Relaxed structures: P63/m Nb3Te4(10-10) on Fm-3m Al(100)

4 cells of Nb3Te4(10-10) on 20 of Al(100), with [1-213] along [011]; the film is strained by +4.3% and −3.3% in the plane and −0.9% along its normal. The learned potential PET-MAD placed the film on the substrate, for up to three pairs of terminations. DFT then relaxed up to 6 Å on each side of the interface, with the rest of the substrate held and the rest of the film rigid, and the same atoms of each slab alone.

The interface (120 Al, 48 Nb and 64 Te atoms), relaxed in r2SCAN+rVV10:
232
Lattice="-11.2508 0 0 -5.6254 -14.0635 0 0 0 43.2" pbc="T T F"
Al -15.472 -12.661 7.108
Al -12.659 -12.661 7.108
Al -9.847 -12.661 7.108
Al -7.034 -12.661 7.108
Al -12.659 -9.848 7.108
Al -9.847 -9.848 7.108
Al -7.034 -9.848 7.108
Al -4.221 -9.848 7.108
Al -12.659 -7.035 7.108
Al -9.847 -7.035 7.108
Al -7.034 -7.035 7.108
Al -4.221 -7.035 7.108
Al -12.659 -4.223 7.108
Al -9.847 -4.223 7.108
Al -7.034 -4.223 7.108
Al -4.221 -4.223 7.108
Al -9.847 -1.41 7.108
Al -7.034 -1.41 7.108
Al -4.221 -1.41 7.108
Al -1.409 -1.41 7.108
Al -14.066 -11.252 9.137
Al -11.253 -11.252 9.137
Al -8.441 -11.252 9.137
Al -5.628 -11.252 9.137
Al -14.066 -8.44 9.137
Al -11.253 -8.44 9.137
Al -8.441 -8.44 9.137
Al -5.628 -8.44 9.137
Al -11.253 -5.627 9.137
Al -8.441 -5.627 9.137
Al -5.628 -5.627 9.137
Al -2.815 -5.627 9.137
Al -11.253 -2.814 9.137
Al -8.441 -2.814 9.137
Al -5.628 -2.814 9.137
Al -2.815 -2.814 9.137
Al -8.441 -0.002 9.137
Al -5.628 -0.002 9.137
Al -2.815 -0.002 9.137
Al -0.003 -0.002 9.137
Al -15.47 -12.657 11.151
Al -12.657 -12.657 11.151
Al -9.845 -12.657 11.151
Al -7.032 -12.657 11.151
Al -12.657 -9.845 11.151
Al -9.845 -9.845 11.151
Al -7.032 -9.845 11.151
Al -4.219 -9.845 11.151
Al -12.657 -7.032 11.151
Al -9.845 -7.032 11.151
Al -7.032 -7.032 11.151
Al -4.219 -7.032 11.151
Al -12.657 -4.219 11.151
Al -9.845 -4.219 11.151
Al -7.032 -4.219 11.151
Al -4.219 -4.219 11.151
Al -9.845 -1.407 11.151
Al -7.032 -1.407 11.151
Al -4.219 -1.407 11.151
Al -1.407 -1.407 11.151
Al -14.06 -11.273 13.148
Al -11.244 -8.453 13.144
Al -5.658 -8.455 13.136
Al -14.061 -8.446 13.11
Al -8.453 -8.441 13.148
Al -11.231 -5.614 13.138
Al -8.427 -5.63 13.142
Al -2.81 -5.614 13.126
Al -2.823 -2.796 13.146
Al -11.249 -14.061 13.177
Al -5.628 -14.057 13.155
Al -11.241 -11.276 13.153
Al -8.437 -11.258 13.181
Al -5.644 -11.256 13.157
Al -5.636 -5.613 13.159
Al -11.24 -2.798 13.156
Al -8.444 -2.818 13.15
Al -5.637 -2.789 13.167
Al -8.439 -0.005 13.159
Al -2.816 0 13.171
Al -4.256 -7.062 15.046
Al -4.182 -9.877 15.126
Al -9.844 -9.84 15.15
Al -12.614 -7.032 15.098
Al -9.91 -12.678 15.223
Al -7.077 -12.697 15.227
Al -15.474 -12.64 15.205
Al -12.629 -9.894 15.156
Al -7.038 -9.835 15.233
Al -9.86 -7.008 15.205
Al -7.058 -7.035 15.197
Al -12.641 -4.204 15.152
Al -9.839 -4.209 15.201
Al -7.066 -4.197 15.177
Al -4.247 -4.17 15.164
Al -9.805 -1.363 15.231
Al -7.008 -1.385 15.17
Al -1.386 -1.448 15.197
Al -12.735 -12.663 15.254
Al -4.164 -1.402 15.257
Al -2.922 -5.721 16.903
Al -13.935 -8.404 17.004
Al -5.655 -11.148 17.113
Al -5.707 -5.578 17.115
Al -11.355 -11.298 17.248
Al -8.576 -11.258 17.17
Al -11.17 -8.531 17.214
Al -8.445 -8.396 17.198
Al -5.466 -8.353 17.152
Al -8.503 -5.539 17.23
Al -11.126 -2.928 17.197
Al -5.615 -2.755 17.192
Al -8.368 -2.687 17.246
Al -11.253 -0.029 17.221
Al -5.698 -0.018 17.241
Al -11.399 -5.752 17.323
Al -2.737 -0.172 17.269
Al -2.697 -3.05 17.398
Al -14.123 -13.859 17.453
Al -14.179 -11.075 17.569
Nb -16.134 -12.401 19.33
Nb -1.017 -1.637 19.295
Nb -3.742 -8.913 19.368
Nb -2.258 -5.186 19.397
Te -7.468 -11.393 19.744
Te -6.293 -7.848 19.84
Te -4.879 -4.299 19.759
Te -3.578 -0.657 19.929
Te -12.871 -7.588 20.666
Te -11.426 -3.955 20.684
Te -10.034 -0.65 20.722
Te -14.137 -11.146 20.77
Nb -4.192 -6.607 21.223
Nb -2.799 -3.017 21.21
Nb -6.967 -13.643 21.261
Nb -5.491 -10.125 21.259
Te -9.384 -12.779 22.802
Te -7.968 -9.295 22.786
Te -6.576 -5.77 22.794
Te -5.179 -2.256 22.799
Te -13.079 -13.543 23.321
Te -5.638 -12.102 23.321
Te -11.652 -10.009 23.32
Te -4.24 -8.568 23.316
Te -10.273 -6.491 23.3
Te -2.846 -5.045 23.282
Te -8.841 -3 23.325
Te -1.455 -1.545 23.323
Nb -14.2 -11.051 23.811
Nb -12.819 -7.544 23.79
Nb -11.397 -4.004 23.802
Nb -10.008 -0.538 23.801
Nb -9.211 -10.845 24.775
Nb -7.805 -7.33 24.775
Nb -6.399 -3.814 24.775
Nb -4.992 -0.298 24.775
Nb -7.735 -13.34 24.961
Nb -6.329 -9.824 24.961
Nb -4.922 -6.308 24.961
Nb -3.516 -2.792 24.961
Nb -13.964 -13.126 25.922
Nb -12.558 -9.61 25.922
Nb -11.152 -6.094 25.922
Nb -9.745 -2.578 25.922
Te -11.275 -12.1 26.426
Te -15.119 -10.637 26.403
Te -9.869 -8.584 26.426
Te -13.713 -7.122 26.403
Te -8.463 -5.069 26.426
Te -12.306 -3.606 26.403
Te -7.056 -1.553 26.426
Te -10.9 -0.09 26.403
Te -7.561 -11.365 26.95
Te -6.155 -7.849 26.95
Te -4.749 -4.333 26.95
Te -3.342 -0.817 26.95
Nb -11.367 -14.061 28.541
Nb -9.961 -10.546 28.541
Nb -8.555 -7.03 28.541
Nb -7.148 -3.514 28.541
Te -13.947 -13.124 28.925
Te -12.541 -9.608 28.925
Te -11.135 -6.092 28.925
Te -9.728 -2.576 28.925
Te -9.329 -12.822 30.039
Te -7.923 -9.306 30.039
Te -6.516 -5.79 30.039
Te -5.11 -2.274 30.039
Nb -11.905 -11.88 30.422
Nb -10.499 -8.364 30.422
Nb -9.092 -4.848 30.422
Nb -7.686 -1.333 30.422
Te -14.223 -11.078 32.126
Te -12.817 -7.562 32.126
Te -11.41 -4.046 32.126
Te -10.004 -0.53 32.126
Te -6.64 -11.816 32.382
Te -5.234 -8.3 32.382
Te -3.828 -4.784 32.382
Te -2.421 -1.268 32.382
Te -11.924 -13.875 32.53
Te -10.518 -10.359 32.53
Te -9.112 -6.843 32.53
Te -7.705 -3.328 32.53
Nb -9.229 -12.844 32.981
Nb -7.822 -9.329 32.981
Nb -6.416 -5.813 32.981
Nb -5.01 -2.297 32.981
Nb -15.516 -12.612 34.087
Nb -14.109 -9.096 34.087
Nb -12.703 -5.58 34.087
Nb -11.297 -2.064 34.087
Nb -12.498 -11.65 34.215
Nb -11.091 -8.134 34.215
Nb -9.685 -4.618 34.215
Nb -8.279 -1.102 34.215
Nb -7.442 -11.457 34.937
Nb -6.035 -7.941 34.937
Nb -4.629 -4.425 34.937
Nb -3.223 -0.909 34.937
Te -9.948 -12.519 35.686
Te -8.542 -9.003 35.686
Te -7.136 -5.487 35.686
Te -5.729 -1.971 35.686
Te -6.307 -13.898 35.846
Te -4.901 -10.382 35.846
Te -3.494 -6.866 35.846
Te -2.088 -3.35 35.846
Te -13.786 -13.182 36.152
Te -12.38 -9.666 36.152
Te -10.973 -6.15 36.152
Te -9.567 -2.634 36.152

The strained slab of P63/m Nb3Te4(10-10) alone (48 Nb and 64 Te atoms), relaxed in r2SCAN+rVV10:
112
Lattice="-11.2508 0 0 -5.6254 -14.0635 0 0 0 30.24" pbc="T T F"
Nb -5.184 -12.276 6.749
Nb -3.778 -8.761 6.749
Nb -2.371 -5.245 6.749
Nb -0.965 -1.729 6.749
Te -7.679 -11.333 6.79
Te -6.273 -7.817 6.79
Te -4.866 -4.301 6.79
Te -3.46 -0.786 6.79
Te -14.265 -11.091 8.02
Te -12.858 -7.576 8.02
Te -11.452 -4.06 8.02
Te -10.046 -0.544 8.02
Nb -7.049 -13.613 8.368
Nb -5.643 -10.097 8.368
Nb -4.237 -6.581 8.368
Nb -2.83 -3.065 8.368
Te -9.394 -12.812 10.06
Te -7.987 -9.296 10.06
Te -6.581 -5.78 10.06
Te -5.175 -2.264 10.06
Te -13.086 -13.536 10.595
Te -5.681 -12.085 10.564
Te -11.679 -10.021 10.595
Te -4.274 -8.569 10.564
Te -10.273 -6.505 10.595
Te -2.868 -5.053 10.564
Te -8.867 -2.989 10.595
Te -1.462 -1.537 10.564
Nb -14.229 -11.059 11.085
Nb -12.822 -7.543 11.085
Nb -11.416 -4.028 11.085
Nb -10.01 -0.512 11.085
Nb -9.217 -10.854 12.051
Nb -7.811 -7.338 12.051
Nb -6.405 -3.823 12.051
Nb -4.998 -0.307 12.051
Nb -7.741 -13.349 12.236
Nb -6.334 -9.833 12.236
Nb -4.928 -6.317 12.236
Nb -3.522 -2.801 12.236
Nb -13.97 -13.134 13.197
Nb -12.564 -9.619 13.197
Nb -11.157 -6.103 13.197
Nb -9.751 -2.587 13.197
Te -11.281 -12.109 13.702
Te -15.125 -10.646 13.679
Te -9.875 -8.593 13.702
Te -13.718 -7.13 13.679
Te -8.469 -5.077 13.702
Te -12.312 -3.615 13.679
Te -7.062 -1.561 13.702
Te -10.906 -0.099 13.679
Te -7.567 -11.374 14.225
Te -6.161 -7.858 14.225
Te -4.755 -4.342 14.225
Te -3.348 -0.826 14.225
Nb -9.967 -10.554 15.816
Nb -8.56 -7.038 15.816
Nb -7.154 -3.522 15.816
Nb -5.748 -0.007 15.816
Te -13.953 -13.133 16.201
Te -12.547 -9.617 16.201
Te -11.14 -6.101 16.201
Te -9.734 -2.585 16.201
Te -9.335 -12.831 17.314
Te -7.928 -9.315 17.314
Te -6.522 -5.799 17.314
Te -5.116 -2.283 17.314
Nb -11.911 -11.889 17.698
Nb -10.504 -8.373 17.698
Nb -9.098 -4.857 17.698
Nb -7.692 -1.341 17.698
Te -14.229 -11.087 19.402
Te -12.822 -7.571 19.402
Te -11.416 -4.055 19.402
Te -10.01 -0.539 19.402
Te -6.646 -11.825 19.658
Te -5.24 -8.309 19.658
Te -3.833 -4.793 19.658
Te -2.427 -1.277 19.658
Te -11.93 -13.884 19.805
Te -10.524 -10.368 19.805
Te -9.117 -6.852 19.805
Te -7.711 -3.336 19.805
Nb -9.235 -12.853 20.257
Nb -7.828 -9.337 20.257
Nb -6.422 -5.821 20.257
Nb -5.015 -2.306 20.257
Nb -15.521 -12.62 21.363
Nb -14.115 -9.104 21.363
Nb -12.709 -5.589 21.363
Nb -11.302 -2.073 21.363
Nb -12.504 -11.659 21.491
Nb -11.097 -8.143 21.491
Nb -9.691 -4.627 21.491
Nb -8.284 -1.111 21.491
Nb -7.448 -11.466 22.213
Nb -6.041 -7.95 22.213
Nb -4.635 -4.434 22.213
Nb -3.229 -0.918 22.213
Te -9.954 -12.528 22.962
Te -8.548 -9.012 22.962
Te -7.142 -5.496 22.962
Te -5.735 -1.98 22.962
Te -6.313 -13.906 23.121
Te -4.907 -10.391 23.121
Te -3.5 -6.875 23.121
Te -2.094 -3.359 23.121
Te -13.792 -13.191 23.427
Te -12.386 -9.675 23.427
Te -10.979 -6.159 23.427
Te -9.573 -2.643 23.427

The interface (120 Al, 48 Nb and 64 Te atoms), relaxed in r2SCAN+rVV10:
232
Lattice="-11.2508 0 0 -5.6254 -14.0635 0 0 0 43.2" pbc="T T F"
Al -15.472 -12.661 7.177
Al -12.659 -12.661 7.177
Al -9.847 -12.661 7.177
Al -7.034 -12.661 7.177
Al -12.659 -9.848 7.177
Al -9.847 -9.848 7.177
Al -7.034 -9.848 7.177
Al -4.221 -9.848 7.177
Al -12.659 -7.035 7.177
Al -9.847 -7.035 7.177
Al -7.034 -7.035 7.177
Al -4.221 -7.035 7.177
Al -12.659 -4.223 7.177
Al -9.847 -4.223 7.177
Al -7.034 -4.223 7.177
Al -4.221 -4.223 7.177
Al -9.847 -1.41 7.177
Al -7.034 -1.41 7.177
Al -4.221 -1.41 7.177
Al -1.409 -1.41 7.177
Al -14.066 -11.252 9.207
Al -11.253 -11.252 9.207
Al -8.441 -11.252 9.207
Al -5.628 -11.252 9.207
Al -14.066 -8.44 9.207
Al -11.253 -8.44 9.207
Al -8.441 -8.44 9.207
Al -5.628 -8.44 9.207
Al -11.253 -5.627 9.207
Al -8.441 -5.627 9.207
Al -5.628 -5.627 9.207
Al -2.815 -5.627 9.207
Al -11.253 -2.814 9.207
Al -8.441 -2.814 9.207
Al -5.628 -2.814 9.207
Al -2.815 -2.814 9.207
Al -8.441 -0.002 9.207
Al -5.628 -0.002 9.207
Al -2.815 -0.002 9.207
Al -0.003 -0.002 9.207
Al -15.47 -12.657 11.22
Al -12.657 -12.657 11.22
Al -9.845 -12.657 11.22
Al -7.032 -12.657 11.22
Al -12.657 -9.845 11.22
Al -9.845 -9.845 11.22
Al -7.032 -9.845 11.22
Al -4.219 -9.845 11.22
Al -12.657 -7.032 11.22
Al -9.845 -7.032 11.22
Al -7.032 -7.032 11.22
Al -4.219 -7.032 11.22
Al -12.657 -4.219 11.22
Al -9.845 -4.219 11.22
Al -7.032 -4.219 11.22
Al -4.219 -4.219 11.22
Al -9.845 -1.407 11.22
Al -7.032 -1.407 11.22
Al -4.219 -1.407 11.22
Al -1.407 -1.407 11.22
Al -14.056 -11.253 13.222
Al -11.258 -11.252 13.236
Al -8.443 -11.254 13.21
Al -5.619 -11.251 13.22
Al -14.056 -8.439 13.227
Al -11.242 -8.438 13.224
Al -8.439 -8.435 13.229
Al -5.63 -8.433 13.214
Al -11.228 -5.627 13.245
Al -8.442 -5.626 13.242
Al -5.629 -5.62 13.229
Al -2.804 -5.625 13.23
Al -11.236 -2.818 13.238
Al -5.65 -2.817 13.233
Al -2.812 -2.82 13.223
Al -11.234 -0.004 13.228
Al -8.434 -0.005 13.239
Al -5.619 0.001 13.228
Al -2.799 -0.009 13.22
Al -8.437 -2.807 13.253
Al -15.441 -12.67 15.247
Al -7.033 -12.657 15.226
Al -7.04 -9.834 15.216
Al -4.197 -9.85 15.242
Al -12.625 -7.047 15.242
Al -4.219 -7.037 15.234
Al -4.221 -4.204 15.241
Al -4.241 -1.395 15.228
Al -1.389 -1.412 15.247
Al -12.647 -12.663 15.286
Al -9.863 -12.658 15.252
Al -12.614 -9.858 15.264
Al -9.836 -9.849 15.26
Al -9.847 -7.044 15.344
Al -7.076 -7.011 15.285
Al -12.631 -4.221 15.261
Al -7.026 -4.204 15.332
Al -9.801 -1.431 15.321
Al -7.031 -1.395 15.327
Al -9.816 -4.24 15.354
Al -8.409 -11.297 17.236
Al -14.035 -11.193 17.242
Al -5.619 -11.241 17.177
Al -13.996 -8.42 17.194
Al -5.664 -8.409 17.166
Al -5.596 -5.601 17.237
Al -2.816 -5.631 17.17
Al -2.813 -2.774 17.203
Al -11.233 -0.02 17.181
Al -2.855 -0.02 17.179
Al -11.218 -11.303 17.348
Al -8.428 -8.511 17.346
Al -11.31 -5.709 17.32
Al -11.216 -2.888 17.306
Al -5.585 -2.768 17.324
Al -14.104 -13.984 17.387
Al -11.264 -13.991 17.395
Al -11.192 -8.565 17.384
Al -8.488 -5.659 17.439
Al -8.314 -2.754 17.418
Te -3.918 -7.69 19.723
Te -2.55 -4.14 19.799
Te -1.116 -0.595 19.756
Te -5.343 -11.184 19.881
Te -10.054 -3.378 20.046
Te -12.856 -10.457 20.069
Te -11.409 -6.905 20.09
Te -14.186 -13.965 20.173
Te -9.034 -11.855 20.2
Te -7.68 -8.319 20.228
Te -6.241 -4.875 20.168
Te -4.883 -1.31 20.231
Nb -8.794 -5.82 20.747
Nb -11.563 -12.839 20.786
Nb -10.229 -9.417 20.79
Nb -7.416 -2.453 20.775
Nb -6.627 -12.758 21.748
Nb -5.152 -9.154 21.728
Nb -3.824 -5.737 21.691
Nb -2.366 -2.12 21.714
Nb -13.489 -8.283 21.844
Nb -12.018 -4.63 21.838
Nb -14.799 -11.683 21.883
Nb -10.669 -1.243 21.856
Nb -9.9 -11.458 22.846
Nb -7.096 -4.448 22.827
Nb -8.561 -7.982 22.858
Nb -5.731 -0.96 22.862
Te -7.195 -10.452 23.344
Te -9.657 -5.478 23.332
Te -4.389 -3.442 23.328
Te -8.644 -13.974 23.362
Te -12.447 -12.518 23.366
Te -11.098 -9.014 23.365
Te -5.824 -6.941 23.357
Te -8.275 -1.999 23.353
Te -16.121 -13.28 23.807
Te -13.323 -6.24 23.767
Te -11.936 -2.719 23.843
Te -14.727 -9.746 23.861
Nb -7.236 -12.453 25.453
Nb -5.83 -8.937 25.453
Nb -4.423 -5.421 25.453
Nb -3.017 -1.905 25.453
Te -9.816 -11.516 25.838
Te -8.41 -8 25.838
Te -7.004 -4.484 25.838
Te -5.597 -0.968 25.838
Te -5.198 -11.213 26.951
Te -3.792 -7.697 26.951
Te -2.385 -4.182 26.951
Te -0.979 -0.666 26.951
Nb -9.18 -13.788 27.335
Nb -7.774 -10.272 27.335
Nb -6.368 -6.756 27.335
Nb -4.961 -3.24 27.335
Te -11.581 -12.972 28.927
Te -10.174 -9.456 28.927
Te -8.768 -5.94 28.927
Te -7.362 -2.424 28.927
Te -7.87 -12.238 29.45
Te -6.464 -8.722 29.45
Te -5.058 -5.206 29.45
Te -3.651 -1.69 29.45
Te -15.274 -13.697 29.478
Te -13.868 -10.182 29.478
Te -12.462 -6.666 29.478
Te -11.055 -3.15 29.478
Nb -5.179 -11.213 29.962
Nb -3.772 -7.697 29.962
Nb -2.366 -4.181 29.962
Nb -0.96 -0.665 29.962
Nb -11.409 -10.995 30.916
Nb -10.003 -7.479 30.916
Nb -8.596 -3.963 30.916
Nb -7.19 -0.447 30.916
Nb -9.932 -13.489 31.102
Nb -8.526 -9.973 31.102
Nb -7.12 -6.458 31.102
Nb -5.713 -2.942 31.102
Nb -16.169 -13.28 32.065
Nb -14.763 -9.765 32.065
Nb -13.356 -6.249 32.065
Nb -11.95 -2.733 32.065
Te -13.474 -12.255 32.567
Te -6.065 -10.803 32.561
Te -12.068 -8.739 32.567
Te -4.658 -7.287 32.561
Te -10.661 -5.224 32.567
Te -3.252 -3.771 32.561
Te -9.255 -1.708 32.567
Te -1.845 -0.255 32.561
Te -9.753 -11.537 33.084
Te -8.346 -8.021 33.084
Te -6.94 -4.505 33.084
Te -5.534 -0.99 33.084
Nb -12.159 -10.709 34.704
Nb -10.753 -7.193 34.704
Nb -9.346 -3.677 34.704
Nb -7.94 -0.161 34.704
Te -16.21 -13.214 35.145
Te -14.804 -9.698 35.145
Te -13.397 -6.182 35.145
Te -11.991 -2.666 35.145
Te -11.481 -13.008 36.27
Nb -13.967 -12.057 36.339
Te -10.074 -9.493 36.27
Nb -12.561 -8.542 36.339
Te -8.668 -5.977 36.27
Nb -11.155 -5.026 36.339
Te -7.262 -2.461 36.27
Nb -9.748 -1.51 36.339

The strained slab of P63/m Nb3Te4(10-10) alone (48 Nb and 64 Te atoms), relaxed in r2SCAN+rVV10:
112
Lattice="-11.2508 0 0 -5.6254 -14.0635 0 0 0 30.24" pbc="T T F"
Te -4.955 -11.218 6.838
Te -3.556 -7.713 6.805
Te -2.143 -4.186 6.839
Te -0.742 -0.681 6.805
Te -12.451 -10.498 7.132
Te -9.638 -3.466 7.133
Te -13.875 -14.01 7.191
Te -11.062 -6.978 7.192
Te -8.819 -11.876 7.311
Te -7.401 -8.358 7.326
Te -6.006 -4.844 7.311
Te -4.588 -1.326 7.326
Nb -11.325 -12.936 8.036
Nb -9.913 -9.415 8.035
Nb -8.513 -5.905 8.036
Nb -7.099 -2.382 8.035
Nb -6.32 -12.775 8.755
Nb -4.855 -9.226 8.78
Nb -3.508 -5.744 8.756
Nb -2.042 -2.193 8.78
Nb -14.434 -11.702 8.902
Nb -13.132 -8.359 8.907
Nb -11.619 -4.669 8.902
Nb -10.319 -1.327 8.907
Nb -9.561 -11.546 10.01
Nb -8.188 -8.025 10.014
Nb -6.748 -4.515 10.01
Nb -5.375 -0.993 10.014
Te -8.272 -14.034 10.45
Te -6.857 -10.521 10.437
Te -5.46 -7.003 10.45
Te -4.044 -3.49 10.437
Te -12.134 -12.564 10.61
Te -10.747 -9.072 10.604
Te -9.321 -5.531 10.61
Te -7.934 -2.041 10.604
Te -15.804 -13.319 10.805
Te -12.991 -6.287 10.804
Te -14.413 -9.8 10.903
Te -11.6 -2.768 10.903
Nb -6.841 -12.524 12.565
Nb -5.434 -9.008 12.565
Nb -4.028 -5.492 12.565
Nb -2.622 -1.977 12.565
Te -9.421 -11.587 12.95
Te -8.014 -8.071 12.95
Te -6.608 -4.555 12.95
Te -5.202 -1.039 12.95
Te -4.803 -11.284 14.063
Te -3.396 -7.769 14.063
Te -1.99 -4.253 14.063
Te -0.584 -0.737 14.063
Nb -8.785 -13.859 14.447
Nb -7.378 -10.343 14.447
Nb -5.972 -6.827 14.447
Nb -4.566 -3.311 14.447
Te -11.185 -13.043 16.039
Te -9.779 -9.527 16.039
Te -8.373 -6.011 16.039
Te -6.966 -2.495 16.039
Te -14.879 -13.769 16.59
Te -7.475 -12.309 16.562
Te -13.472 -10.253 16.59
Te -6.069 -8.793 16.562
Te -12.066 -6.737 16.59
Te -4.662 -5.277 16.562
Te -10.66 -3.221 16.59
Te -3.256 -1.761 16.562
Nb -4.783 -11.284 17.074
Nb -3.377 -7.768 17.074
Nb -1.971 -4.252 17.074
Nb -0.564 -0.736 17.074
Nb -11.014 -11.066 18.028
Nb -9.607 -7.55 18.028
Nb -8.201 -4.035 18.028
Nb -6.795 -0.519 18.028
Nb -9.537 -13.561 18.214
Nb -8.131 -10.045 18.214
Nb -6.724 -6.529 18.214
Nb -5.318 -3.013 18.214
Nb -15.773 -13.352 19.177
Nb -14.367 -9.836 19.177
Nb -12.961 -6.32 19.177
Nb -11.554 -2.804 19.177
Te -13.079 -12.327 19.679
Te -5.669 -10.874 19.673
Te -11.672 -8.811 19.679
Te -4.263 -7.358 19.673
Te -10.266 -5.295 19.679
Te -2.856 -3.842 19.673
Te -8.86 -1.779 19.679
Te -1.45 -0.327 19.673
Te -9.357 -11.608 20.196
Te -7.951 -8.092 20.196
Te -6.545 -4.577 20.196
Te -5.138 -1.061 20.196
Nb -11.764 -10.78 21.816
Nb -10.357 -7.264 21.816
Nb -8.951 -3.748 21.816
Nb -7.545 -0.232 21.816
Te -15.815 -13.285 22.257
Te -14.408 -9.769 22.257
Te -13.002 -6.253 22.257
Te -11.596 -2.738 22.257
Te -11.085 -13.08 23.382
Te -9.679 -9.564 23.382
Te -8.273 -6.048 23.382
Te -6.866 -2.532 23.382
Nb -13.572 -12.129 23.451
Nb -12.166 -8.613 23.451
Nb -10.759 -5.097 23.451
Nb -9.353 -1.581 23.451
